Relaxed structures from a DFT study of interstitial H near the interface of amorphous HfO2 on amorphous InGaZnO4

They can include metastable forms and reference structures, such as a clean host or a free molecule. Learned potentials proposed many of the starting structures, and made any amorphous part.

A periodic cell (Ga20HHf40In20O160Zn20, charge +1), relaxed in HSE06:
261
Lattice="11 0 0 0 11 0 0 0 26.3517" pbc="T T T"
O 7.892 1.064 0.055
O 6.058 8.417 0.101
In 1.722 9.326 0.235
O 4.369 5.727 0.42
O 5.19 0.093 0.47
Ga 0.874 4.332 0.716
O 3.435 8.286 0.653
In 9.558 2.137 0.891
O 10.4 5.606 0.868
Zn 5.233 2.028 0.997
O 0.201 7.972 1.119
O 7.672 9.783 1.508
Zn 6.976 7.482 1.572
O 7.192 5.416 1.665
In 4.85 9.564 1.802
In 1.895 1.037 1.907
In 9.71 9.53 1.858
O 0.752 10.293 1.853
O 0.776 2.84 1.988
O 1.849 5.367 1.981
Zn 7.275 0.592 2.059
O 3.653 2.153 2.203
Ga 9.009 5.503 2.2
In 3.633 6.609 2.172
O 8.778 7.436 2.304
O 6.603 2.414 2.382
Ga 0.654 6.767 2.461
O 9.243 3.666 2.618
O 9.255 0.887 2.656
O 5.35 7.74 2.762
O 3.22 10.442 2.813
Zn 2.96 3.784 2.9
Zn 6.188 4.219 2.873
O 1.994 7.821 3.112
O 5.866 10.831 3.393
O 4.515 4.903 3.47
O 10.467 5.922 3.623
Ga 1.658 9.612 3.559
Zn 4.258 0.932 3.695
Zn 8.156 2.452 3.824
In 0.11 3.848 3.778
O 10.283 9.281 3.917
O 1.232 0.586 4.09
O 7.653 5.963 4.532
In 9.098 7.585 4.5
In 10.196 0.36 4.567
O 1.999 4.006 4.588
In 5.787 7.139 4.711
Ga 6.841 10.349 4.844
O 3.689 6.832 4.973
O 7.262 8.613 4.985
O 6.807 3.236 5.063
O 8.182 0.632 5.23
O 10.221 2.624 5.172
O 3.757 1.685 5.395
O 2.075 9.417 5.427
In 3.63 4.831 5.551
Ga 7.258 4.793 5.895
In 2.036 0.595 6.067
Zn 5.449 2.138 6.058
Ga 3.015 8.017 6.149
O 5.987 0.065 6.336
O 5.635 5.587 6.318
O 9.918 7.48 6.442
O 10.969 10.715 6.462
Zn 0.391 8.769 6.709
O 4.745 8.475 6.759
Ga 10.647 3.022 6.916
Ga 7.737 0.957 7.064
O 0.081 4.732 7.411
O 8.329 4.884 7.403
O 1.814 7.412 7.385
Ga 9.777 6.061 7.549
Ga 4.884 10.144 7.49
O 1.007 1.891 7.582
O 3.283 4.478 7.581
O 9.197 2.149 7.741
O 6.476 2.218 7.72
Zn 5.572 6.964 7.711
O 3.149 10.731 7.712
O 8.447 10.565 8.047
Zn 1.741 5.596 8.083
In 10.388 0.346 8.369
O 7.186 7.286 8.706
O 0.611 9.525 8.819
In 7.819 3.438 8.914
Zn 2.109 2.289 9.073
O 5.749 10.403 9.073
Ga 4.221 4.543 9.245
O 4.513 6.443 9.252
O 10.266 6.627 9.301
In 7.586 9.188 9.267
Ga 2.372 10.014 9.256
Zn 5.507 1.391 9.439
O 3.962 2.696 9.576
O 6.108 4.485 9.989
Ga 10.922 8.279 10.003
O 3.629 8.916 10.017
O 2.407 5.406 10.127
O 2.159 0.501 10.263
O 10.005 0.857 10.313
O 7.159 1.982 10.301
In 6.324 6.589 10.538
Ga 3.169 7.139 10.528
O 9.016 3.94 10.613
O 9.328 8.974 10.594
Ga 9.618 5.672 10.757
O 1.358 2.796 10.863
O 1.393 7.915 11.068
O 6.52 8.791 11.099
Ga 4.936 9.849 11.08
O 5.053 0.677 11.324
In 8.285 0.69 11.369
Zn 0.578 0.964 11.356
In 3.383 1.829 11.576
Ga 1.676 4.424 11.634
O 8.166 6.406 11.598
Zn 6.721 3.364 11.688
O 10.982 5.249 11.909
O 4.55 6.725 11.869
O 3.434 3.888 12.21
In 9.782 3.293 12.529
In 8.55 8.398 12.492
O 0.614 10.114 12.651
O 4.253 9.424 12.767
O 7.881 2.152 12.918
Ga 4.427 5.217 12.893
Ga 1.123 8.286 12.944
O 8.304 10.476 12.988
H 1.373 10.645 12.979
O 10.748 1.59 13.109
O 6.152 4.522 13.148
O 2.555 0.943 13.293
O 10.427 7.586 13.335
O 2.027 6.664 13.441
Zn 5.501 8.224 13.48
O 1.092 3.912 13.588
Zn 7.699 5.798 13.731
O 7.216 7.636 13.823
Zn 10.169 10.798 13.881
O 9.353 4.666 14
Hf 0.216 5.757 14.129
Zn 3.42 10.303 14.212
Hf 1.411 2.127 14.479
Hf 7.383 1.046 14.684
O 4.258 5.549 14.718
O 1.877 8.849 14.713
O 5.63 2.29 15.109
Hf 2.988 7.155 15.285
O 4.7 8.259 15.318
Hf 5.647 4.269 15.432
O 8.902 10.942 15.412
O 0.61 0.314 15.451
O 8.403 2.417 15.734
O 7.32 5.228 15.684
O 6.039 10.855 15.709
O 2.853 2.635 15.826
O 1.627 5.685 15.815
O 0.076 2.795 15.915
O 10.191 6.049 15.902
O 3.299 10.781 16.061
Hf 9.171 4.316 16.214
Hf 9.98 1.175 16.579
Hf 4.506 1.284 16.559
Hf 1.298 9.762 16.703
Hf 5.847 9.053 16.79
O 7.515 8.055 16.939
O 2.389 7.879 17.131
O 10.802 8.281 17.127
O 5.359 4.305 17.352
Hf 0.59 6.434 17.448
Hf 1.753 3.375 17.48
O 10.868 4.355 17.637
O 10.492 10.63 17.794
O 5.089 7.432 17.9
O 5.851 1.494 18.04
O 8.297 4.646 17.966
Hf 9.04 8.769 18.141
O 3.463 2.296 18.248
Hf 6.746 6.134 18.177
O 9.322 1.984 18.302
O 2.237 10.283 18.342
O 2.09 5.165 18.539
O 5.09 9.95 18.502
O 7.952 10.413 18.543
O 1.023 2.013 18.656
Hf 3.533 8.524 19.017
Hf 5.213 3.228 19.168
O 8.127 7.208 19.215
Hf 9.835 3.767 19.308
O 10.582 6.152 19.313
Hf 9.681 0.407 19.648
Hf 2.55 0.854 19.687
O 5.834 5.307 19.707
O 1.659 7.786 19.68
Hf 6.314 0.269 19.751
O 9.988 9.04 19.95
O 6.831 2.512 20.18
O 4.55 1.287 20.36
Hf 1.374 5.786 20.372
O 8.632 4.762 20.528
O 0.538 0.191 20.608
O 2.997 9.938 20.602
O 9.717 2.192 20.75
O 0.414 4.051 20.718
O 4.256 7.61 20.65
O 4.165 3.841 20.793
O 8.108 0.176 20.913
Hf 9.254 6.659 20.924
Hf 0.794 9.142 21.037
O 2.274 2.016 21.38
O 5.992 9.93 21.429
Hf 4.665 5.733 21.598
O 0.156 7.039 21.735
Hf 7.521 3.559 21.751
Hf 0.386 2.243 21.875
O 7.932 7.828 21.865
O 2.542 5.942 21.977
Hf 4.187 9.233 22.247
Hf 4.124 2.341 22.323
O 6.507 5.223 22.282
Hf 7.906 9.78 22.384
O 2.083 8.696 22.589
O 10.083 9.566 22.559
O 4.04 0.233 22.836
O 8.945 5.622 22.848
O 6.159 2.436 22.887
O 5.089 7.395 23.079
O 8.714 2.894 23.243
O 4.145 4.294 23.207
O 0.607 0.823 23.448
Hf 1.535 6.974 23.445
O 0.403 3.396 23.525
Hf 7.25 6.732 23.559
O 8.514 0.115 24.007
O 7.252 8.772 24.102
O 3.259 2.117 24.294
Hf 9.693 4.417 24.34
Hf 10.402 10.419 24.367
O 3.971 9.273 24.489
O 6.124 0.317 24.576
Hf 7.321 1.993 24.571
O 0.095 6.027 24.574
O 2.956 6.352 24.688
Hf 4.128 0.242 24.865
O 5.893 5.859 24.881
O 0.625 8.633 24.885
Hf 1.203 2.063 24.999
Hf 3.991 4.362 25.171
O 8.502 6.358 25.241
Hf 4.581 7.433 25.306
O 8.231 3.612 25.579
O 5.554 3.089 25.742
Hf 10.165 7.276 25.849
Hf 7.285 10.027 25.778
O 10.802 0.799 25.914
O 10.735 3.332 25.93
O 9.311 9.244 25.877
O 2.251 3.695 25.995
O 2.383 0.38 26.114
Zn 6.838 4.81 26.222

A periodic cell (Ga40HHf80In40O320Zn40, charge +1), relaxed in HSE06:
521
Lattice="11 11 0 -11 11 0 0 0 26.3517" pbc="T T T"
O -4.945 8.421 0.11
O 6.059 8.422 0.109
O -3.1 12.072 0.056
O 7.901 12.078 0.061
In -9.284 9.327 0.243
In 1.717 9.329 0.245
O 4.363 5.736 0.43
O 4.362 16.733 0.43
O -5.813 11.098 0.479
O 5.191 11.1 0.481
Ga 0.864 4.337 0.717
O -7.57 8.289 0.662
O 3.432 8.293 0.664
Ga 0.862 15.333 0.716
In -1.427 2.129 0.912
O -0.608 5.614 0.876
In -1.427 13.125 0.907
O -0.608 16.609 0.878
Zn -5.776 13.034 1.006
Zn 5.23 13.037 1.008
O 0.189 7.981 1.127
O 0.195 18.974 1.124
O -3.329 9.791 1.511
O 7.671 9.797 1.515
Zn -4.03 7.487 1.584
Zn 6.971 7.481 1.58
O -3.813 5.421 1.676
O -3.812 16.417 1.676
In -6.16 9.569 1.809
In 4.847 9.572 1.811
In -1.297 9.534 1.875
O -10.261 10.298 1.858
O 0.745 10.299 1.864
In -9.116 12.038 1.915
In 1.89 12.042 1.914
In -1.297 20.529 1.869
O 0.758 2.839 1.987
O 1.841 5.371 1.98
O 0.755 13.836 1.984
O 1.842 16.366 1.979
Zn -3.731 11.6 2.055
Zn 7.272 11.604 2.065
Ga -1.997 5.513 2.212
In 3.63 6.615 2.19
O -7.359 13.153 2.208
O 3.645 13.158 2.209
Ga -1.998 16.509 2.216
In 3.629 17.614 2.188
O -2.229 7.445 2.32
O -2.225 18.446 2.312
O -4.4 13.417 2.383
O 6.599 13.421 2.391
Ga 0.647 6.771 2.463
Ga 0.647 17.765 2.462
O -1.761 3.676 2.628
O -1.764 14.668 2.63
O -1.747 11.883 2.668
O 9.247 11.897 2.682
O -5.654 7.749 2.773
O 5.351 7.751 2.769
O -7.797 10.442 2.819
O 3.213 10.451 2.82
Zn 2.95 3.786 2.896
Zn 2.953 14.791 2.897
Zn -4.809 15.22 2.9
Zn 6.192 15.224 2.9
O 1.983 7.83 3.111
O 1.981 18.825 3.115
O -5.143 10.838 3.39
O 5.861 10.842 3.401
O 4.503 4.901 3.463
O 4.506 15.904 3.469
O -0.537 5.931 3.632
Ga -9.367 9.616 3.569
Ga 1.648 9.623 3.566
O -0.538 16.926 3.629
Zn -6.76 11.927 3.705
Zn 4.25 11.939 3.707
In 0.102 3.853 3.788
Zn -2.852 13.452 3.833
Zn 8.157 13.461 3.841
In 0.101 14.846 3.786
O -0.721 9.29 3.935
O -0.71 20.29 3.928
O -9.785 11.601 4.101
O 1.22 11.609 4.099
O -3.349 5.979 4.547
In -1.902 7.592 4.522
O -3.346 16.984 4.528
In -1.895 18.594 4.515
O 1.991 4.018 4.582
In -0.808 11.366 4.593
In 10.189 11.366 4.598
O 1.99 15.011 4.582
In -5.218 7.165 4.73
In 5.789 7.178 4.729
Ga -4.163 10.367 4.843
O 3.684 6.851 4.945
Ga 6.84 10.371 4.854
O -3.736 8.634 4.991
O 7.274 8.638 4.989
O -4.215 14.267 5.044
O 3.676 17.839 4.96
O 6.798 14.257 5.062
O -0.794 2.643 5.19
O -2.827 11.658 5.231
O -0.789 13.638 5.192
O 8.18 11.647 5.256
O -8.944 9.433 5.427
O 2.069 9.442 5.421
O -7.259 12.685 5.399
O 3.752 12.698 5.404
In 3.63 4.852 5.534
In 3.623 15.838 5.544
Ga -3.746 4.808 5.91
Ga -3.747 15.816 5.89
Ga -8.007 8.025 6.132
Ga 3.002 8.032 6.124
In -8.985 11.61 6.085
In 2.022 11.62 6.08
Zn -5.569 13.155 6.056
Zn 5.445 13.151 6.072
O -5.375 5.601 6.309
O -5.026 11.08 6.324
O 5.979 11.078 6.34
O -5.366 16.619 6.303
O -1.104 7.496 6.474
O -0.036 10.73 6.496
O -1.093 18.496 6.461
O -0.047 21.734 6.503
O -6.266 8.477 6.735
O 4.739 8.481 6.736
Zn 0.373 8.783 6.751
Zn 0.372 19.789 6.76
Ga -0.368 3.044 6.936
Ga -0.367 14.047 6.937
Ga -3.266 11.982 7.071
Ga 7.737 11.965 7.094
O 0.061 4.757 7.431
O -2.681 4.889 7.422
O 1.807 7.434 7.365
O 0.06 15.758 7.436
O -2.68 15.898 7.397
O 1.808 18.434 7.387
Ga 4.866 10.15 7.477
Ga -6.137 10.152 7.465
O 0.994 1.913 7.59
O 3.293 4.517 7.552
Ga -1.247 6.084 7.595
O 0.992 12.913 7.597
O 3.275 15.511 7.564
Ga -1.246 17.09 7.584
Zn -5.476 6.958 7.715
Zn 5.545 6.969 7.722
O -7.875 10.715 7.71
O 3.126 10.722 7.705
O -4.535 13.239 7.702
O 6.473 13.23 7.727
O -1.804 2.162 7.771
O -1.811 13.168 7.763
Zn 1.737 5.613 8.059
O -2.551 10.599 8.053
O 8.443 10.597 8.104
Zn 1.73 16.614 8.083
In -0.613 11.378 8.418
In 10.389 11.378 8.438
O -3.836 7.271 8.683
O 7.17 7.289 8.699
In -3.186 3.441 8.942
O 0.583 9.52 8.851
In -3.209 14.465 8.912
O 0.585 20.53 8.85
O -5.26 10.399 9.036
Zn 2.024 2.259 9.144
O 5.719 10.402 9.059
Ga 4.206 4.539 9.234
In -3.465 9.19 9.195
Ga 2.356 10.006 9.245
Zn 2.009 13.264 9.161
Ga 4.181 15.525 9.247
O 4.498 6.442 9.26
O -0.754 6.661 9.344
In 7.539 9.193 9.276
Ga -8.636 9.994 9.259
O 4.502 17.423 9.264
O -0.77 17.662 9.332
Zn -5.509 12.39 9.438
Zn 5.497 12.392 9.453
O -7.077 13.692 9.539
O 3.919 13.682 9.552
O -7.378 8.9 10.022
O 3.586 8.902 10.026
O -4.903 15.495 9.982
O 6.104 15.457 9.999
O 2.37 5.419 10.074
Ga -0.117 8.326 10.081
O 2.391 16.396 10.111
Ga -0.116 19.319 10.071
O -8.861 11.47 10.28
O 2.13 11.463 10.287
O -3.85 12.985 10.278
O 7.177 12.95 10.304
O -0.908 11.88 10.383
O 10.081 11.898 10.403
In -4.684 6.55 10.519
In 6.307 6.604 10.547
Ga 3.14 7.132 10.537
Ga 3.146 18.13 10.549
O -1.945 3.952 10.615
O -1.76 9.015 10.559
O -2.014 14.955 10.615
O -1.742 20.007 10.607
Ga -1.352 5.676 10.801
Ga -1.4 16.681 10.781
O 1.325 2.765 10.915
O 1.339 13.761 10.939
O 1.343 7.871 11.131
O -4.519 8.756 11.057
O 6.456 8.775 11.091
Ga -6.098 9.837 11.109
Ga 4.89 9.844 11.099
O 1.379 18.888 11.075
O -5.987 11.661 11.28
O 5.014 11.673 11.305
In 8.319 11.646 11.374
In -2.672 11.742 11.356
Ga 1.694 4.415 11.57
O -2.82 6.431 11.606
Zn -10.363 11.582 11.554
Zn 0.63 11.575 11.559
In 3.354 12.844 11.568
In -7.633 12.851 11.556
Ga 1.686 15.413 11.627
O -2.848 17.426 11.612
Zn 6.734 14.313 11.713
Zn -4.205 14.398 11.684
O 0.037 5.278 11.948
O -6.449 6.725 11.872
O 4.514 6.735 11.873
O -0.019 16.213 11.9
O 3.47 3.935 12.108
O 3.459 14.912 12.168
In -2.7 8.532 12.371
In -1.152 3.196 12.467
In -1.118 14.257 12.484
In -2.426 19.429 12.543
O 0.223 9.893 12.567
O 0.277 20.934 12.573
O -6.738 9.402 12.795
O 4.215 9.416 12.786
Ga 4.452 5.218 12.881
O 7.922 13.149 12.902
O -3.058 13.206 12.892
Ga 4.45 16.213 12.888
Ga 1.093 8.34 13.001
O 8.096 10.492 13.024
O -3.007 10.551 12.967
Ga 1.04 19.312 12.962
O -4.832 15.531 13.147
O 6.175 15.521 13.135
O -0.22 1.54 13.189
O -0.232 12.545 13.165
O -8.344 11.998 13.3
O 2.615 12.011 13.315
O -0.625 18.477 13.361
O 1.967 6.69 13.501
Zn -5.525 8.192 13.542
Zn 5.514 8.268 13.491
O 1.999 17.687 13.452
O 1.208 3.831 13.576
O -0.665 7.497 13.579
O 1.12 14.9 13.589
Zn -3.217 5.779 13.674
Zn -3.26 16.796 13.724
O -3.774 7.624 13.826
O 7.212 7.633 13.833
Zn -0.746 10.739 13.937
Zn 10.239 10.707 13.942
O -1.572 4.581 13.972
O -1.623 15.616 13.995
Zn -7.715 10.305 14.149
Hf 0.212 16.726 14.134
Hf 0.349 5.553 14.175
Zn 3.295 10.344 14.16
Hf 1.444 2.037 14.486
H -0.954 7.743 14.471
Hf 1.416 13.112 14.472
Hf -3.607 11.991 14.615
Hf 7.416 11.973 14.644
O 4.251 5.524 14.707
O 1.855 8.856 14.742
O 4.268 16.529 14.714
O 1.848 19.847 14.74
O -5.357 13.264 15.078
O 5.651 13.271 15.093
Hf 3.001 7.141 15.303
O 4.705 8.22 15.331
O -2.059 10.889 15.349
Hf 2.972 18.134 15.277
O -6.295 8.207 15.358
O 8.957 10.897 15.399
Hf -5.343 15.243 15.408
Hf 5.682 15.25 15.405
O -10.344 11.303 15.512
O 0.646 11.309 15.498
O -3.626 5.185 15.612
O -4.921 10.836 15.723
O 6.072 10.834 15.721
O -2.585 13.357 15.716
O 8.431 13.363 15.725
O -3.665 16.192 15.67
O -8.123 13.603 15.845
O 2.858 13.614 15.845
O 1.638 16.661 15.826
O 0.095 2.8 15.916
O 1.698 5.593 15.866
O -0.751 5.996 15.882
O 0.071 13.779 15.93
O -0.806 17.009 15.917
O -7.669 10.749 16.047
O 3.327 10.751 16.061
Hf -1.817 4.267 16.19
Hf -1.822 15.268 16.198
Hf -6.479 12.259 16.535
Hf 4.518 12.269 16.538
Hf -0.996 1.164 16.578
Hf -1.025 12.15 16.56
Hf -9.691 9.729 16.723
Hf 1.307 9.753 16.723
Hf -5.147 9.045 16.796
Hf 5.845 9.04 16.791
O -3.474 8.042 16.931
O 7.512 8.041 16.944
O 2.383 7.85 17.138
O -0.209 8.251 17.089
O 2.396 18.855 17.142
O -0.198 19.257 17.137
O -5.624 15.291 17.338
O 5.421 15.312 17.342
Hf 0.588 17.405 17.449
Hf 1.771 3.364 17.473
Hf 0.6 6.404 17.458
Hf 1.757 14.35 17.485
O -0.119 4.341 17.653
O -0.124 15.332 17.653
O -0.512 10.599 17.793
O 10.485 10.606 17.809
O -2.691 4.639 17.943
O -5.893 7.424 17.933
O 5.087 7.414 17.91
O -5.149 12.479 18.043
O 5.85 12.479 18.042
O -2.698 15.617 17.961
Hf -1.954 8.752 18.144
Hf -1.957 19.754 18.145
Hf -4.259 6.117 18.191
Hf -4.25 17.11 18.166
O -1.671 1.974 18.298
O -1.664 12.964 18.293
O -7.528 13.291 18.26
O 3.477 13.295 18.255
O -8.743 10.266 18.351
O 2.254 10.263 18.357
O -5.901 9.936 18.515
O 5.101 9.929 18.517
O -3.042 10.395 18.54
O 1.032 1.988 18.642
O 2.099 5.154 18.564
O 7.954 10.398 18.553
O 2.095 16.148 18.55
O 1.041 12.982 18.667
Hf -7.458 8.51 19.027
Hf 3.547 8.506 19.03
O -2.874 7.2 19.221
Hf -5.783 14.216 19.158
Hf 5.221 14.219 19.16
O -2.873 18.187 19.213
Hf -1.171 3.759 19.3
O -0.411 6.158 19.311
Hf -1.173 14.755 19.305
O -0.414 17.14 19.32
Hf -1.313 11.396 19.642
Hf 9.681 11.399 19.645
O -5.164 5.296 19.72
O 1.669 7.778 19.692
Hf -4.686 11.261 19.748
Hf -8.446 11.849 19.683
Hf 2.564 11.846 19.691
O -5.159 16.292 19.703
O 1.667 18.776 19.694
Hf 6.317 11.257 19.75
O -1.003 9.014 19.954
O -1.014 20.005 19.963
O -4.164 13.503 20.177
O 6.838 13.512 20.177
Hf 1.375 5.775 20.381
O -6.445 12.277 20.368
O 4.56 12.279 20.369
Hf 1.373 16.771 20.374
O -2.37 4.765 20.521
O -2.364 15.758 20.536
O -8.001 9.929 20.614
O 3.006 9.928 20.616
O -10.465 11.178 20.61
O 0.541 11.176 20.613
O -1.282 2.185 20.744
O 0.405 4.046 20.721
O -6.741 7.601 20.666
O 4.265 7.599 20.664
O -1.279 13.177 20.742
O 0.414 15.037 20.721
O -6.823 14.831 20.798
O 4.174 14.83 20.798
Hf -1.744 6.662 20.924
O -2.887 11.161 20.906
O 8.11 11.17 20.916
Hf -1.746 17.662 20.922
Hf 0.802 9.132 21.042
Hf 0.799 20.13 21.04
O -5.007 9.926 21.441
O 5.994 9.925 21.439
O -8.729 13.011 21.38
O 2.279 13.004 21.387
Hf 4.667 5.722 21.601
Hf 4.663 16.724 21.607
Hf -3.478 3.561 21.749
O 0.158 7.032 21.743
Hf -3.487 14.557 21.747
O 0.157 18.03 21.743
Hf 0.383 2.238 21.875
O -3.068 7.826 21.871
Hf 0.387 13.234 21.871
O -3.073 18.826 21.869
O 2.543 5.934 21.985
O 2.539 16.93 21.983
O -4.495 5.221 22.291
Hf -6.812 9.23 22.255
Hf 4.193 9.231 22.259
Hf -6.878 13.334 22.325
Hf 4.129 13.336 22.327
O -4.494 16.222 22.288
Hf -3.096 9.778 22.386
Hf 7.908 9.777 22.388
O 2.085 8.69 22.6
O -0.919 9.56 22.566
O 2.081 19.689 22.599
O -0.921 20.561 22.57
O -2.058 5.618 22.846
O -6.96 11.23 22.844
O 4.047 11.231 22.847
O -4.843 13.433 22.89
O 6.165 13.437 22.89
O -2.057 16.628 22.855
O -5.912 7.393 23.09
O 5.09 7.395 23.092
O -2.275 2.887 23.232
O 4.144 4.289 23.214
O -2.283 13.888 23.229
O 4.145 15.289 23.215
Hf 1.536 6.968 23.45
Hf 1.532 17.966 23.447
O 0.604 0.822 23.453
O 0.405 3.394 23.526
O 0.607 11.818 23.452
O 0.401 14.389 23.524
Hf -3.754 6.733 23.565
Hf -3.754 17.735 23.566
O -2.487 11.118 24.007
O 8.514 11.118 24.013
O -3.753 8.774 24.106
O 7.251 8.777 24.108
Hf -1.309 4.418 24.334
O -7.748 13.114 24.299
O 3.255 13.114 24.3
Hf -1.31 15.415 24.331
Hf -0.6 10.416 24.369
Hf 10.402 10.417 24.373
O -7.03 9.274 24.499
O 3.972 9.276 24.502
O 0.094 6.026 24.581
O -4.878 11.321 24.586
O 6.124 11.324 24.588
Hf -3.673 12.991 24.567
Hf 7.332 12.992 24.568
O 0.093 17.023 24.584
O 2.956 6.352 24.695
O 2.955 17.35 24.693
O -5.11 5.862 24.893
O 0.625 8.634 24.892
Hf -6.874 11.243 24.873
Hf 4.128 11.245 24.875
O -5.112 16.859 24.892
O 0.621 19.633 24.892
Hf 1.199 2.065 25.001
Hf 1.199 13.063 24.999
Hf 3.987 4.367 25.178
O -2.499 6.371 25.24
Hf 3.984 15.365 25.179
O -2.505 17.373 25.248
Hf -6.422 7.433 25.316
Hf 4.58 7.434 25.319
O -2.786 3.63 25.554
O -2.785 14.626 25.553
Hf -3.716 10.029 25.782
Hf 7.286 10.033 25.785
O -5.457 14.094 25.754
O 5.543 14.096 25.756
O -0.196 0.8 25.921
O -0.278 3.335 25.933
Hf -0.838 7.28 25.851
O -1.693 9.247 25.877
O -0.195 11.796 25.919
O -0.278 14.331 25.931
Hf -0.84 18.276 25.853
O -1.691 20.248 25.884
O 2.243 3.699 26
O 2.241 14.697 25.998
O -8.619 11.378 26.122
O 2.383 11.38 26.124
Zn -4.176 4.805 26.237
Zn -4.171 15.807 26.234
